Relaxed point defects in Sr8V6O19 (Pmmm)

Each is one defect in a periodic cell, named by the atoms that it adds and removes. Nearby atoms may have rearranged, and its site needn't be the most stable one. Unless it was free, the lattice is the bulk crystal's, which may come from another functional.

One V vacancy (O95Sr40V29, net moment 0.9 μB), relaxed in r2SCAN:
164
Lattice="3.8334 -7.6362 0 -3.8334 -11.4542 0 0 0 -28.1258" pbc="T T T"
O -0.007 -15.296 -26.286
O 0.058 -11.476 -26.276
O -0.058 -7.615 -26.276
O 0.007 -3.795 -26.286
Sr -1.96 -13.307 -26.067
Sr -1.956 -9.619 -26.109
Sr 1.956 -9.472 -26.109
Sr 1.96 -5.783 -26.067
Sr -1.917 -5.727 -26.072
O 0 0 -26.008
O 0.009 -13.334 -24.255
O 0 -9.545 -24.271
O -0.009 -5.756 -24.255
O 1.917 -3.818 -24.267
O -0.012 -17.185 -24.185
V 0.008 -15.274 -24.156
O -1.903 -11.444 -24.192
V 0.028 -11.447 -24.17
O 1.959 -11.447 -24.22
O -1.959 -7.644 -24.22
V -0.028 -7.643 -24.17
O 1.903 -7.647 -24.192
V -0.008 -3.817 -24.156
O 0.012 -1.905 -24.185
V 0 0 -24.21
Sr -1.914 -13.345 -22.379
Sr -1.922 -9.567 -22.373
Sr 1.922 -9.523 -22.373
Sr -1.917 -5.727 -22.364
Sr 1.914 -5.746 -22.379
O -0.032 -15.243 -22.223
O 0.028 -11.438 -22.21
O -0.028 -7.652 -22.21
O 0.032 -3.847 -22.223
O 0 0 -22.204
O -1.916 -13.361 -19.893
O -1.922 -9.544 -19.893
O 1.922 -9.546 -19.893
O -1.917 -5.727 -19.898
O 1.916 -5.729 -19.893
Sr -0.005 -15.271 -19.724
Sr 0.004 -11.452 -19.724
Sr -0.004 -7.639 -19.724
Sr 0.005 -3.819 -19.724
Sr 0 0 -19.721
O -0.002 -17.18 -17.91
V -1.916 -13.362 -17.938
O -0.001 -13.363 -17.913
O -1.916 -11.452 -17.911
O 1.918 -11.454 -17.912
V -1.917 -9.546 -17.937
O 0 -9.545 -17.914
V 1.917 -9.545 -17.937
O -1.918 -7.636 -17.912
O 1.916 -7.638 -17.911
V -1.917 -5.727 -17.935
O 0.001 -5.728 -17.913
V 1.916 -5.728 -17.938
O 1.917 -3.818 -17.914
O 0.002 -1.91 -17.91
Sr -0.001 -15.272 -15.97
O -1.916 -13.363 -15.96
Sr 0 -11.453 -15.97
O -1.917 -9.545 -15.96
O 1.917 -9.546 -15.96
Sr 0 -7.637 -15.97
O -1.917 -5.727 -15.96
O 1.916 -5.727 -15.96
Sr 0.001 -3.818 -15.97
Sr 0 0 -15.97
O 0 -17.181 -14.063
V -1.916 -13.363 -14.063
O 0 -13.363 -14.063
O -1.917 -11.454 -14.063
O 1.917 -11.454 -14.063
V -1.918 -9.544 -14.063
O 0 -9.545 -14.063
V 1.918 -9.546 -14.063
O -1.917 -7.636 -14.063
O 1.917 -7.636 -14.063
V -1.917 -5.727 -14.063
O 0 -5.728 -14.063
V 1.916 -5.728 -14.063
O 1.917 -3.818 -14.063
O 0 -1.909 -14.063
Sr -0.001 -15.272 -12.155
O -1.916 -13.363 -12.166
Sr 0 -11.453 -12.156
O -1.917 -9.545 -12.166
O 1.917 -9.546 -12.166
Sr 0 -7.637 -12.156
O -1.917 -5.727 -12.166
O 1.916 -5.727 -12.166
Sr 0.001 -3.818 -12.155
Sr 0 0 -12.156
O -0.002 -17.18 -10.216
V -1.916 -13.362 -10.188
O -0.001 -13.363 -10.213
O -1.916 -11.452 -10.215
O 1.918 -11.454 -10.214
V -1.917 -9.546 -10.188
O 0 -9.545 -10.212
V 1.917 -9.545 -10.188
O -1.918 -7.636 -10.214
O 1.916 -7.638 -10.215
V -1.917 -5.727 -10.19
O 0.001 -5.728 -10.213
V 1.916 -5.728 -10.188
O 1.917 -3.818 -10.212
O 0.002 -1.91 -10.216
Sr -0.005 -15.271 -8.402
Sr 0.004 -11.452 -8.402
Sr -0.004 -7.639 -8.402
Sr 0.005 -3.819 -8.402
Sr 0 0 -8.405
O -1.916 -13.361 -8.232
O -1.922 -9.544 -8.233
O 1.922 -9.546 -8.233
O -1.917 -5.727 -8.228
O 1.916 -5.729 -8.232
O -0.032 -15.243 -5.903
O 0.028 -11.438 -5.916
O -0.028 -7.652 -5.916
O 0.032 -3.847 -5.903
O 0 0 -5.921
Sr -1.922 -9.567 -5.753
Sr 1.922 -9.523 -5.753
Sr -1.917 -5.727 -5.761
Sr -1.914 -13.345 -5.747
Sr 1.914 -5.746 -5.747
V 0.008 -15.274 -3.97
V 0.028 -11.447 -3.956
V -0.028 -7.643 -3.956
V -0.008 -3.817 -3.97
O -0.012 -17.185 -3.941
O 0.009 -13.334 -3.871
O -1.903 -11.444 -3.934
O 1.959 -11.447 -3.906
O 0 -9.545 -3.855
O -1.959 -7.644 -3.906
O 1.903 -7.647 -3.934
O -0.009 -5.756 -3.871
O 1.917 -3.818 -3.859
O 0.012 -1.905 -3.941
V 0 0 -3.916
Sr -1.96 -13.307 -2.059
Sr 1.96 -5.783 -2.059
Sr -1.917 -5.727 -2.054
O 0 0 -2.117
Sr -1.956 -9.619 -2.016
Sr 1.956 -9.472 -2.016
O -0.007 -15.296 -1.839
O 0.058 -11.476 -1.85
O -0.058 -7.615 -1.85
O 0.007 -3.795 -1.839
V -0.007 -15.184 0
O 1.922 -11.552 0
V -0.002 -11.508 0
O -1.71 -11.171 0
O 1.71 -7.919 0
V 0.002 -7.582 0
O -1.922 -7.538 0
V 0.007 -3.906 0
O 1.917 -3.818 0
